Relaxed point defects in Bi2CdO4 (I41/amd)

Each is one defect in a periodic cell, named by the atoms that it adds and removes. Nearby atoms may have rearranged, and its site needn't be the most stable one. Unless it was free, the lattice is the bulk crystal's, which may come from another functional.

O in place of one Cd atom (Bi32Cd15O65, charge +4), loosely relaxed in r2SCAN:
112
Lattice="-7.2884 -7.2884 -4.6655 7.2884 -7.2884 4.6655 -14.5768 0 9.331" pbc="T T T"
O -7.013 -7.624 -2.286
Cd -3.654 -5.202 -2.142
O -4.219 -8.371 -1.432
Bi -2.091 -8.416 -1.124
O -8.744 -5.419 -1.095
O -5.76 -5.242 -1.076
O -2.074 -6.33 -1.024
O -3.389 -3.521 -0.482
Bi -5.236 -11.02 -0.299
Cd -8.92 -7.366 0.078
Cd -5.549 -7.261 0.061
Bi -5.275 -3.645 0.364
O -3.309 -11.122 0.477
O -2.27 -8.058 1.042
O -2.237 -13.8 1.112
O -8.729 -9.459 1.089
O -5.579 -9.384 1.1
O -12.392 -8.17 1.124
Bi -2.272 -1.381 1.11
O -5.776 -12.478 1.153
Bi -12.397 -5.992 1.224
O -4.396 -1.335 1.212
O -10.241 -5.983 1.255
O -4.321 -5.821 1.313
Bi -2.177 -5.942 1.409
O -7.208 -7.083 1.65
Bi -14.385 -8.851 1.93
Bi 0.039 -12.822 2.053
Bi 0.018 -8.929 2.063
Cd -10.855 -9.382 2.242
Cd -3.592 -9.429 2.33
Cd -3.68 -12.645 2.366
Cd 3.499 -9.132 2.528
Bi -7.161 -8.966 2.531
O -14.405 -6.883 2.519
O -0.177 -7.025 2.901
O -11.749 -5.891 3.435
O 2.837 -5.922 3.375
Bi -4.964 -1.416 3.393
O -2.835 -1.419 3.394
O -1.566 -9.521 3.464
O -9.563 -8.069 3.479
O -2.895 -6.06 3.527
Bi -5.01 -6.014 3.521
Bi -9.629 -5.937 3.472
O -5.091 -13.905 3.579
O 1.437 -9.365 3.602
O -5.049 -8.131 3.567
O 5.046 -7.961 3.567
O -13.27 -9.312 3.679
O -16.299 -9.006 3.734
Bi 4.936 -5.811 3.68
O -3.902 -11.054 3.985
O -10.666 -10.792 4.087
Bi -12.66 -3.67 4.396
Bi -2.015 -3.742 4.407
Cd -13.198 -7.223 4.633
O -16.458 -8.057 4.695
Cd 1.515 -7.271 4.652
Cd -1.619 -7.445 4.751
Bi -2.051 -11.06 4.924
Bi -12.559 -10.922 4.924
O -10.727 -3.641 5.191
O -3.902 -3.697 5.28
Bi -9.648 -8.746 5.619
O -19.501 -6.279 5.648
O -17.245 -8.511 5.69
O -9.455 -6.608 5.708
Bi -9.488 -13.324 5.808
O -5.033 -6.624 5.808
O -13.109 -5.293 5.799
O -9.517 -0.885 5.836
O -2.902 -8.865 5.945
Bi -5.024 -8.737 5.86
O -11.753 -8.54 5.894
Bi -19.8 -8.321 5.941
O -1.577 -5.258 5.882
O -16.172 -5.005 5.896
O -13.075 -2.164 5.9
O -11.609 -13.392 5.976
O 0.004 -7.627 6.411
Bi -7.186 -5.756 6.665
Cd -10.893 -5.277 6.821
Cd -3.618 -5.293 7.019
Cd -11.081 -2.025 6.998
O -14.423 -7.563 7.069
Bi -0.01 -5.746 7.292
Bi -14.632 -5.469 7.34
O -7.256 -7.598 7.61
O -10.332 -12.286 7.936
Bi -12.417 -13.093 8.035
Bi -12.488 -8.557 8.002
O -10.189 -9.142 8.056
O -4.463 -8.75 8.118
O -8.775 -5.207 8.092
O -5.671 -5.169 8.143
Bi -2.358 -8.782 8.243
O -12.415 -0.633 8.232
O -11.919 -6.574 8.298
O -2.27 -6.626 8.299
O -11.162 -3.686 8.591
Cd -8.962 -7.363 9.155
Bi -9.754 -10.817 9.32
Cd -5.707 -7.312 9.327
Bi -9.407 -3.973 9.633
O -11.485 -10.775 10.356
O -8.832 -9.266 10.416
Bi -12.313 -5.914 10.42
O -12.504 -7.993 10.476
O -10.165 -5.845 10.486
O -7.259 -6.934 11.011
Bi -7.327 -8.777 11.951

O in place of one Cd atom (Bi32Cd15O65, charge -2), loosely relaxed in r2SCAN:
112
Lattice="-7.2884 -7.2884 -4.6655 7.2884 -7.2884 4.6655 -14.5768 0 9.331" pbc="T T T"
Bi -7.23 -5.767 -2.589
O -7.274 -7.591 -1.604
O -4.297 -8.777 -1.311
Bi -2.13 -8.635 -1.338
O -5.651 -5.162 -1.247
O -2.28 -6.533 -1.097
O -3.349 -3.558 -0.4
Bi -5.232 -10.969 -0.27
Cd -5.588 -7.395 -0.08
Cd -8.845 -7.254 0.059
Bi -5.302 -3.656 0.275
O -3.36 -11.055 0.628
O -2.182 -8.057 1.115
O -2.319 -13.89 1.185
O -5.833 -12.483 1.179
O -5.692 -9.404 1.163
O -8.779 -9.337 1.151
O -12.297 -7.944 1.172
O -4.425 -5.988 1.185
Bi -2.307 -5.952 1.169
Bi -12.287 -5.819 1.181
Bi -2.41 -1.448 1.159
O -10.094 -5.873 1.302
O -4.517 -1.427 1.319
O -7.162 -6.998 1.846
Bi -0.019 -8.859 2.082
O -14.552 -6.06 2.13
Cd -3.604 -9.363 2.31
Cd -3.68 -12.586 2.382
Cd 3.623 -9.357 2.365
Cd -10.946 -9.254 2.391
Bi -7.238 -8.922 2.617
O -0.044 -6.99 2.994
O -14.698 -7.122 3.134
Bi -5.11 -6.001 3.376
O -2.97 -5.834 3.395
O -1.459 -12.454 3.531
O -1.556 -9.376 3.514
O 1.53 -9.382 3.539
O -11.742 -5.96 3.466
Bi -9.616 -5.951 3.544
O 2.863 -5.917 3.527
O -2.932 -1.335 3.492
O -5.158 -13.803 3.59
O -13.189 -9.362 3.578
O -9.49 -8.059 3.593
O -5.028 -8.091 3.562
O 4.993 -8.057 3.636
Bi -5.029 -1.343 3.634
Bi 4.964 -5.918 3.655
O -3.898 -10.981 4.032
O -10.749 -10.904 4.023
Bi -12.616 -3.758 4.431
Bi -2.086 -3.567 4.399
Cd -1.698 -7.233 4.636
Cd 1.518 -7.299 4.731
Cd -13.094 -7.332 4.789
Bi -12.612 -10.941 4.932
Bi -2.031 -10.938 4.934
O -10.725 -3.741 5.291
O -3.964 -3.493 5.296
Bi -19.416 -8.759 5.72
O -5.119 -6.476 5.708
Bi -9.604 -13.116 5.813
O -17.309 -8.803 5.826
O -19.648 -6.636 5.753
O -9.597 -6.564 5.808
O -1.617 -5.132 5.815
O -9.404 -0.668 5.785
O -11.752 -8.707 5.946
Bi -9.619 -8.666 5.938
Bi -5.121 -8.575 5.912
O -2.964 -8.607 5.897
O -13.124 -5.313 5.86
O -13.086 -2.188 5.853
O -16.123 -5.083 6.021
O -0.159 -7.558 6.443
Bi -7.348 -1.63 6.649
Bi -7.376 -5.685 6.743
Cd -18.222 -5.318 6.923
Cd -3.744 -5.184 6.943
Cd -10.882 -2.042 6.885
O -14.465 -7.697 6.998
Cd -10.923 -5.224 7.056
Bi -0.096 -5.652 7.276
Bi -14.598 -1.638 7.294
O -7.172 -7.656 7.411
Bi -14.627 -5.657 7.407
O -8.842 -2.667 7.709
O -10.239 -12.85 7.995
Bi -2.293 -8.574 8.037
Bi -12.316 -13.26 8.075
O -10.189 -8.657 8.106
O -4.43 -8.727 8.105
Bi -12.361 -8.587 8.206
O -2.369 -6.496 8.158
O -5.818 -5.188 8.16
O -12.159 -0.79 8.176
O -12.219 -6.475 8.34
O -8.854 -5.443 8.283
O -11.194 -3.684 8.853
Bi -9.309 -11.032 9.112
Cd -5.761 -7.35 9.308
Cd -8.966 -7.335 9.46
Bi -9.237 -3.658 9.562
O -11.19 -10.916 10.018
O -12.34 -7.985 10.506
Bi -12.242 -5.866 10.528
O -8.847 -9.329 10.55
O -4.482 -6.023 10.553
O -10.14 -5.809 10.699
O -7.241 -7.03 11.121

O in place of one Cd atom (Bi32Cd15O65, charge -4), loosely relaxed in r2SCAN:
112
Lattice="-7.2884 -7.2884 -4.6655 7.2884 -7.2884 4.6655 -14.5768 0 9.331" pbc="T T T"
Bi -7.282 -5.711 -2.558
Cd -3.653 -5.247 -2.272
O -7.332 -7.547 -1.601
O -4.351 -8.575 -1.216
Bi -2.195 -8.609 -1.185
O -5.728 -5.129 -1.158
O -2.249 -6.488 -1.004
O -3.372 -3.594 -0.416
Bi -5.237 -10.934 -0.224
Cd -9.029 -7.288 0.023
Cd -5.722 -7.286 0.035
Bi -5.316 -3.563 0.289
O -3.345 -10.883 0.638
O -2.226 -13.839 1.128
O -12.196 -8.108 1.075
O -5.742 -12.45 1.191
O -8.852 -9.386 1.152
O -5.755 -9.353 1.195
O -2.257 -7.997 1.197
Bi -12.683 -6.073 1.196
O -10.267 -5.873 1.243
Bi -2.361 -5.892 1.233
Bi -2.381 -1.39 1.176
O -4.482 -1.336 1.213
O -4.479 -5.89 1.29
O -7.343 -6.997 1.804
Bi -0.046 -8.821 2.107
Cd -3.623 -12.493 2.324
Cd -10.969 -9.372 2.371
Cd -3.66 -9.277 2.385
Bi -7.321 -8.91 2.615
Bi -7.267 -13.045 2.797
O -14.35 -6.957 2.794
O -0.052 -6.955 3.019
Bi -9.652 -5.94 3.364
O -2.963 -1.427 3.408
O -4.975 -13.762 3.524
O -1.543 -12.433 3.517
O -13.118 -9.418 3.508
O 1.571 -9.35 3.473
O -9.601 -8.044 3.543
Bi -5.084 -5.955 3.547
O -11.755 -5.88 3.506
O -2.969 -5.927 3.482
Bi 5.015 -5.936 3.513
O 2.913 -5.78 3.462
Bi -5.113 -1.277 3.525
O -1.514 -9.37 3.598
O -5.143 -8.057 3.62
O 4.952 -8.045 3.59
O -3.953 -10.866 4.019
O -10.673 -10.875 4.135
Bi -2.068 -3.694 4.447
Bi -12.597 -3.776 4.465
O -7.269 -14.354 4.744
Cd -13.162 -7.33 4.659
Cd 1.572 -7.184 4.668
Cd -1.63 -7.266 4.751
Bi -12.587 -10.916 4.943
Bi -2.128 -10.96 4.979
O -3.974 -3.668 5.287
O -10.732 -3.739 5.368
Bi -9.487 -13.256 5.846
Bi -9.641 -8.671 5.83
O -19.6 -6.568 5.836
O -9.417 -6.577 5.786
O -5.064 -6.527 5.802
O -13.173 -5.352 5.848
O -9.627 -0.782 5.836
Bi -19.473 -8.682 5.874
O -11.766 -8.573 5.904
O -1.595 -5.191 5.893
O -13.087 -2.214 5.927
O -11.67 -13.232 5.957
O -17.371 -8.862 5.96
Bi -5.059 -8.629 5.986
O -2.93 -8.649 5.977
O -16.13 -5.017 6.145
O -0.016 -7.566 6.428
Bi -7.343 -1.523 6.553
Bi -7.308 -5.693 6.765
Cd -10.818 -5.289 7.001
Cd -3.688 -5.2 7.012
Cd -10.968 -2.112 7.049
O -14.483 -7.718 7.104
Bi -14.628 -1.621 7.3
Bi -14.591 -5.665 7.451
O -7.14 -7.623 7.559
O -8.877 -2.413 7.885
O -10.172 -8.745 8.045
O -10.15 -12.976 8.133
Bi -12.359 -8.6 8.148
Bi -12.227 -13.232 8.167
O -4.4 -8.763 8.182
Bi -2.245 -8.571 8.213
O -5.744 -5.198 8.218
O -12.126 -6.494 8.272
O -2.436 -6.494 8.269
O -8.806 -5.345 8.257
O -12.242 -0.777 8.285
O -11.186 -3.778 8.923
Bi -9.296 -11.064 9.148
Cd -8.868 -7.374 9.308
Cd -5.644 -7.32 9.401
Bi -9.209 -3.572 9.581
O -11.191 -10.934 10.019
O -12.424 -7.962 10.433
Bi -12.179 -5.825 10.412
O -8.853 -9.314 10.52
O -10.101 -5.994 10.639
O -7.24 -7.021 11.116
Cd -10.977 -9.29 11.617

O in place of one Cd atom (Bi32Cd15O65, charge +3, atomic moments summing to 0.9 μB), loosely relaxed in r2SCAN:
112
Lattice="-7.2884 -7.2884 -4.6655 7.2884 -7.2884 4.6655 -14.5768 0 9.331" pbc="T T T"
Bi -5.282 -8.362 -3.351
O -7 -7.598 -2.106
Cd -3.675 -5.232 -2.149
O -4.206 -8.367 -1.458
Bi -2.068 -8.421 -1.138
O -8.772 -5.396 -1.096
O -5.76 -5.197 -1.073
O -2.084 -6.326 -1.019
O -3.39 -3.505 -0.446
Bi -5.226 -11.027 -0.304
Cd -8.885 -7.384 0.019
Cd -5.583 -7.273 0.023
Bi -5.292 -3.62 0.364
O -3.313 -11.128 0.501
O -2.265 -8.056 1.043
O -2.217 -13.824 1.109
O -5.786 -12.477 1.144
O -8.72 -9.45 1.063
O -5.588 -9.387 1.089
O -12.397 -8.165 1.095
Bi -2.308 -1.412 1.078
Bi -12.364 -5.986 1.204
O -10.214 -6.05 1.246
O -4.417 -1.312 1.205
O -4.35 -5.863 1.297
Bi -2.21 -5.946 1.39
O -7.206 -7.084 1.685
Bi -14.393 -8.823 1.94
Bi 0.038 -12.834 2.069
Bi -0.01 -8.929 2.059
Cd -10.874 -9.387 2.25
Cd -3.599 -9.442 2.32
Cd -3.668 -12.646 2.362
Cd 3.483 -9.147 2.511
Bi -7.17 -8.987 2.522
O -14.361 -6.859 2.53
O -0.184 -7.029 2.909
Bi -9.588 -5.966 3.435
O -11.702 -5.854 3.433
O 2.839 -5.916 3.372
O -2.853 -1.458 3.385
Bi -4.977 -1.407 3.398
O -1.584 -9.523 3.465
O -9.562 -8.094 3.481
Bi -5.044 -6.041 3.481
O -2.924 -6.039 3.521
O -5.089 -13.896 3.569
O 1.429 -9.364 3.597
O -13.184 -9.305 3.627
O -5.046 -8.154 3.569
O 5.022 -7.973 3.56
O -16.204 -9.025 3.743
Bi 4.939 -5.83 3.672
O -3.916 -11.062 4.02
O -10.648 -10.789 4.128
Bi -12.64 -3.68 4.4
Bi -2.035 -3.738 4.393
Cd 1.496 -7.262 4.637
Cd -13.125 -7.22 4.594
O -16.344 -8.024 4.682
Cd -1.638 -7.43 4.738
Bi -2.05 -11.048 4.928
Bi -12.562 -10.925 4.922
O -10.729 -3.623 5.233
O -3.908 -3.686 5.293
Bi -9.65 -8.756 5.622
O -17.202 -8.415 5.667
O -9.43 -6.614 5.702
O -19.591 -6.317 5.671
Bi -9.51 -13.288 5.791
O -5.078 -6.63 5.799
O -13.117 -5.319 5.789
O -9.529 -0.84 5.843
O -11.634 -13.332 5.947
Bi -5.023 -8.74 5.854
O -11.748 -8.53 5.901
O -1.581 -5.25 5.871
O -16.185 -5.025 5.898
O -13.099 -2.168 5.885
O -2.911 -8.831 5.95
O -0.01 -7.622 6.41
Bi -7.201 -5.747 6.677
Cd -10.859 -5.269 6.827
Cd -3.634 -5.308 6.986
Cd -11.064 -2.033 7.002
O -14.429 -7.569 7.173
Bi -0.022 -5.739 7.283
Bi -14.631 -5.471 7.336
O -7.277 -7.581 7.641
O -10.334 -12.29 7.947
Bi -12.457 -13.131 8.018
Bi -12.486 -8.565 8.026
O -10.177 -9.173 8.061
O -4.464 -8.75 8.125
O -8.763 -5.172 8.12
O -5.653 -5.158 8.128
Bi -2.36 -8.76 8.24
O -12.384 -0.643 8.211
O -11.865 -6.592 8.289
O -2.282 -6.605 8.28
O -11.169 -3.686 8.613
Cd -8.99 -7.362 9.157
Bi -9.755 -10.831 9.329
Cd -5.715 -7.317 9.332
Bi -9.414 -3.938 9.658
O -11.487 -10.804 10.361
O -8.84 -9.265 10.423
Bi -12.293 -5.927 10.396
O -12.501 -8.001 10.454
O -10.152 -5.845 10.493
O -7.229 -6.919 11.071
Bi -7.305 -8.795 11.95

O in place of one Cd atom (Bi32Cd15O65, charge +1, atomic moments summing to 0.9 μB), loosely relaxed in r2SCAN:
112
Lattice="-7.2884 -7.2884 -4.6655 7.2884 -7.2884 4.6655 -14.5768 0 9.331" pbc="T T T"
Bi -5.304 -8.42 -3.357
Cd -3.57 -5.193 -2.267
O -7.006 -7.619 -2.085
O -4.221 -8.497 -1.466
Bi -2.044 -8.459 -1.14
O -8.725 -5.366 -1.091
O -5.682 -5.209 -1.132
O -2.179 -6.378 -0.938
O -3.341 -3.518 -0.486
Bi -5.24 -11.012 -0.278
Cd -8.871 -7.379 -0.013
Cd -5.528 -7.285 0
Bi -5.255 -3.634 0.301
O -3.307 -11.147 0.486
Bi -2.323 -1.418 1.008
O -2.208 -13.824 1.114
O -8.717 -9.461 1.058
O -5.559 -9.374 1.126
O -12.397 -8.18 1.127
O -2.243 -8.082 1.089
O -5.782 -12.474 1.169
Bi -12.381 -5.995 1.191
O -10.226 -6.042 1.217
O -4.423 -1.339 1.214
Bi -2.227 -5.952 1.331
O -4.35 -5.851 1.3
O -7.203 -7.073 1.605
Bi -14.416 -8.811 1.931
Bi 0.066 -12.86 2.065
Bi 0.003 -8.934 2.062
Cd -10.819 -9.347 2.25
Cd -3.678 -12.65 2.351
Cd -3.608 -9.394 2.371
O -14.423 -6.824 2.446
Bi -7.189 -8.934 2.534
O -0.103 -7.048 2.931
Bi -9.611 -5.964 3.42
O -11.732 -5.892 3.415
O 2.812 -5.871 3.4
O -2.827 -1.467 3.373
Bi -4.939 -1.438 3.417
O -1.539 -9.502 3.512
O 1.539 -9.41 3.494
O -9.473 -8.056 3.468
O -2.901 -6.061 3.518
Bi -5.006 -5.997 3.531
O -5.064 -13.928 3.585
O -5.091 -8.108 3.599
O 4.895 -7.953 3.562
O -13.321 -9.271 3.653
O -16.265 -8.995 3.726
Bi 4.906 -5.806 3.683
O -3.898 -11.057 3.976
O -10.722 -10.84 3.962
Bi -12.654 -3.672 4.438
Bi -2.016 -3.745 4.377
Cd 1.532 -7.289 4.626
Cd -13.144 -7.241 4.62
O -16.331 -8.055 4.722
Cd -1.65 -7.442 4.762
Bi -2.065 -11.043 4.946
Bi -12.552 -10.927 4.931
O -3.907 -3.672 5.23
O -10.768 -3.599 5.296
O -17.207 -8.452 5.685
O -9.508 -6.527 5.699
O -11.767 -8.589 5.847
Bi -9.632 -8.637 5.82
O -5.029 -6.554 5.807
O -19.564 -6.373 5.753
O -13.135 -5.336 5.793
O -11.681 -13.083 5.884
Bi -5.078 -8.66 5.944
O -1.581 -5.242 5.869
O -13.172 -2.188 5.905
O -9.667 -0.805 5.854
Bi -9.532 -13.267 5.98
O -2.958 -8.852 5.972
O -16.107 -5.04 6.063
O 0.005 -7.635 6.37
Bi -7.23 -5.691 6.662
Cd -10.921 -5.251 6.896
Cd -3.618 -5.276 7.05
Cd -11.157 -1.987 7.061
O -14.545 -7.633 7.189
Bi -0.056 -5.771 7.293
Bi -14.57 -5.542 7.426
O -7.244 -7.582 7.505
O -10.182 -8.686 7.994
O -10.156 -13.055 8.105
Bi -12.364 -8.581 8.079
O -8.81 -5.174 8.106
O -5.758 -5.149 8.138
Bi -12.253 -13.073 8.197
O -4.497 -8.664 8.167
O -2.208 -6.614 8.239
O -12.487 -0.604 8.232
Bi -2.383 -8.714 8.289
O -12.162 -6.481 8.269
O -11.204 -3.656 8.658
Bi -9.291 -11.006 9.128
Cd -8.934 -7.335 9.233
Cd -5.713 -7.22 9.376
Bi -9.424 -3.923 9.657
O -11.214 -10.958 9.925
O -12.439 -8.015 10.436
Bi -12.357 -5.922 10.437
O -8.949 -9.295 10.5
O -10.223 -5.778 10.494
O -7.372 -6.942 10.916
Cd -10.989 -9.315 11.612
Bi -7.418 -8.766 11.918

O in place of one Cd atom (Bi32Cd15O65, charge -1, atomic moments summing to 0.9 μB), loosely relaxed in r2SCAN:
112
Lattice="-7.2884 -7.2884 -4.6655 7.2884 -7.2884 4.6655 -14.5768 0 9.331" pbc="T T T"
Bi -7.214 -5.76 -2.592
O -7.234 -7.598 -1.636
O -4.288 -8.789 -1.306
Bi -2.142 -8.633 -1.346
O -5.628 -5.171 -1.243
O -2.245 -6.534 -1.099
O -3.337 -3.542 -0.412
Bi -5.232 -10.981 -0.265
Cd -5.571 -7.4 -0.073
Cd -8.802 -7.293 0.029
Bi -5.287 -3.675 0.279
O -3.361 -11.056 0.64
O -2.178 -8.07 1.118
Bi -12.187 -5.844 1.104
Bi -2.394 -1.456 1.124
O -2.269 -13.895 1.165
O -5.836 -12.506 1.18
O -8.787 -9.351 1.165
O -5.69 -9.416 1.17
O -12.335 -7.967 1.158
O -4.407 -5.987 1.188
Bi -2.286 -5.973 1.19
O -10.079 -5.918 1.282
O -4.5 -1.404 1.314
O -7.16 -7.013 1.82
Bi -0.03 -8.882 2.085
O -14.585 -5.986 2.167
Cd -3.612 -9.375 2.313
Cd -3.634 -12.592 2.361
Cd 3.61 -9.372 2.358
Cd -10.944 -9.24 2.382
Bi -7.236 -8.924 2.621
O -0.053 -7.012 3.002
O -14.657 -7.016 3.067
Bi -5.098 -6.008 3.379
O -2.961 -5.846 3.406
O -1.445 -12.469 3.533
O -1.592 -9.396 3.509
O -11.743 -5.977 3.468
O 2.863 -5.914 3.533
O -2.908 -1.378 3.486
O -5.073 -13.812 3.589
O 1.513 -9.398 3.55
O -13.226 -9.261 3.593
O -9.486 -8.072 3.608
O -5.021 -8.101 3.568
O 4.983 -8.059 3.616
Bi -9.632 -5.968 3.591
Bi 4.967 -5.922 3.639
Bi -5.005 -1.367 3.602
O -10.79 -10.891 4.032
O -3.899 -11.049 4.107
Bi -12.596 -3.729 4.426
Bi -2.084 -3.576 4.405
Cd -1.694 -7.241 4.643
Cd 1.515 -7.309 4.726
Bi -1.998 -10.95 4.94
Bi -12.664 -10.899 4.924
Cd -13.071 -7.312 4.877
O -10.706 -3.716 5.291
O -3.968 -3.501 5.293
Bi -19.409 -8.754 5.715
O -19.618 -6.621 5.744
O -5.132 -6.484 5.715
Bi -9.692 -13.117 5.777
O -17.306 -8.799 5.829
O -9.636 -6.578 5.816
O -1.632 -5.148 5.843
O -13.075 -2.166 5.847
O -9.374 -0.652 5.83
Bi -9.614 -8.687 5.947
Bi -5.121 -8.578 5.919
O -2.958 -8.614 5.906
O -13.107 -5.268 5.867
O -11.742 -8.765 5.954
O -16.12 -5.092 5.997
O -0.175 -7.566 6.491
Bi -7.356 -1.686 6.627
Bi -7.398 -5.69 6.731
O -14.414 -7.669 6.904
Cd -18.199 -5.317 6.936
Cd -3.771 -5.173 6.944
Cd -10.889 -2.025 6.905
Cd -10.943 -5.205 7.065
Bi -0.098 -5.642 7.277
Bi -14.604 -1.63 7.279
O -7.201 -7.648 7.43
Bi -14.633 -5.65 7.396
O -8.839 -2.624 7.745
O -10.235 -12.88 7.992
Bi -2.295 -8.569 8.026
Bi -12.301 -13.239 8.147
O -10.197 -8.663 8.111
O -4.434 -8.701 8.109
O -5.853 -5.138 8.133
Bi -12.361 -8.591 8.213
O -2.409 -6.485 8.196
O -12.191 -0.773 8.178
O -8.884 -5.423 8.263
O -12.222 -6.479 8.354
O -11.207 -3.639 8.839
Bi -9.312 -11.024 9.105
Cd -5.79 -7.333 9.304
Cd -8.985 -7.325 9.452
Bi -9.259 -3.664 9.572
O -11.204 -10.935 9.992
O -8.86 -9.338 10.543
O -12.359 -8.002 10.516
O -4.517 -5.972 10.535
Bi -12.265 -5.887 10.545
O -10.164 -5.799 10.686
O -7.275 -7.023 11.097

O in place of one Cd atom (Bi32Cd15O65, charge -3, atomic moments summing to 0.9 μB), relaxed in r2SCAN:
112
Lattice="-7.2884 -7.2884 -4.6655 7.2884 -7.2884 4.6655 -14.5768 0 9.331" pbc="T T T"
Bi -7.267 -5.714 -2.548
Cd -3.642 -5.247 -2.278
O -7.296 -7.563 -1.612
O -4.341 -8.644 -1.216
Bi -2.176 -8.604 -1.225
O -5.711 -5.155 -1.139
O -2.251 -6.494 -1.006
O -3.354 -3.597 -0.447
Bi -5.231 -10.917 -0.217
Cd -8.967 -7.307 0.02
Cd -5.681 -7.298 0.03
Bi -5.287 -3.585 0.295
O -3.353 -10.921 0.66
O -2.195 -13.853 1.135
O -12.202 -8.112 1.079
Bi -2.338 -1.403 1.144
O -5.77 -12.464 1.229
O -8.829 -9.388 1.177
O -5.738 -9.351 1.208
O -2.228 -8.022 1.19
Bi -12.522 -6.043 1.205
Bi -2.326 -5.922 1.233
O -4.437 -1.354 1.226
O -10.239 -5.913 1.252
O -4.442 -5.91 1.297
O -7.325 -6.995 1.812
Bi -0.041 -8.847 2.095
Cd -3.6 -12.519 2.335
Cd -10.954 -9.363 2.384
Cd -3.646 -9.299 2.385
Bi -7.3 -8.9 2.637
O -14.348 -6.91 2.781
O -0.049 -6.98 3.008
Bi -9.621 -5.951 3.403
O -2.896 -1.487 3.421
O -4.929 -13.814 3.519
O -1.529 -12.458 3.539
O -13.135 -9.392 3.499
O 1.569 -9.377 3.481
O -11.736 -5.872 3.478
Bi -5.057 -5.948 3.54
O -2.938 -5.908 3.506
Bi 5.006 -5.927 3.524
O 2.898 -5.78 3.501
Bi -5.032 -1.331 3.531
O -1.529 -9.393 3.58
O -5.105 -8.052 3.618
O -9.578 -8.049 3.558
O 4.937 -8.038 3.587
O -3.946 -10.904 4.046
O -10.709 -10.885 4.135
Bi -12.609 -3.737 4.464
Bi -2.029 -3.682 4.462
Cd 1.597 -7.237 4.647
O -7.296 -14.292 4.674
Cd -13.168 -7.293 4.664
Cd -1.645 -7.306 4.727
Bi -12.619 -10.914 4.947
Bi -2.104 -10.956 4.983
O -10.733 -3.692 5.346
O -3.931 -3.664 5.297
Bi -9.565 -13.211 5.841
O -19.598 -6.567 5.84
O -9.466 -6.554 5.786
O -5.087 -6.519 5.797
O -9.639 -0.742 5.844
O -17.369 -8.835 5.942
Bi -19.471 -8.679 5.86
Bi -9.657 -8.652 5.863
O -11.786 -8.57 5.903
O -13.14 -5.326 5.86
O -1.559 -5.206 5.948
O -13.097 -2.189 5.924
O -11.731 -13.19 5.954
O -2.95 -8.668 5.98
Bi -5.076 -8.621 5.962
O -16.13 -5.044 6.1
O -0.003 -7.645 6.345
Bi -7.339 -1.501 6.618
Bi -7.343 -5.681 6.762
Cd -10.857 -5.253 7.004
Cd -3.715 -5.204 7.021
O -14.481 -7.692 7.064
Cd -10.974 -2.077 7.057
Bi 0.029 -5.864 7.383
Bi -14.601 -5.64 7.432
O -7.2 -7.607 7.557
O -8.862 -2.387 7.889
O -10.18 -12.966 8.11
O -10.202 -8.711 8.054
Bi -12.382 -8.577 8.142
Bi -12.252 -13.216 8.203
O -4.456 -8.744 8.179
Bi -2.314 -8.587 8.246
O -8.841 -5.322 8.25
O -5.781 -5.184 8.213
O -12.158 -6.47 8.296
O -2.472 -6.508 8.256
O -12.279 -0.757 8.281
O -11.192 -3.717 8.893
Bi -9.309 -11.062 9.133
Cd -8.904 -7.351 9.324
Cd -5.702 -7.301 9.398
Bi -9.226 -3.567 9.58
O -11.206 -10.948 10
Bi -12.212 -5.838 10.44
O -8.872 -9.32 10.52
O -12.433 -7.963 10.453
O -10.129 -5.954 10.654
O -7.285 -7.012 11.114
Cd -10.981 -9.309 11.614
Bi -7.359 -8.902 11.963
